Relaxed crystal structures

Ca2MgO3 (P-3m1), relaxed in HSE06:
{"group": "P-3m1", "cell": {"a": 3.258, "c": 7.997}, "sites": [["Mg", "1a", 0, 0, 0], ["Ca", "2d", "1/3", "2/3", 0.323], ["O", "1b", 0, 0, 0.5], ["O", "2d", "1/3", "2/3", 0.8534]]}
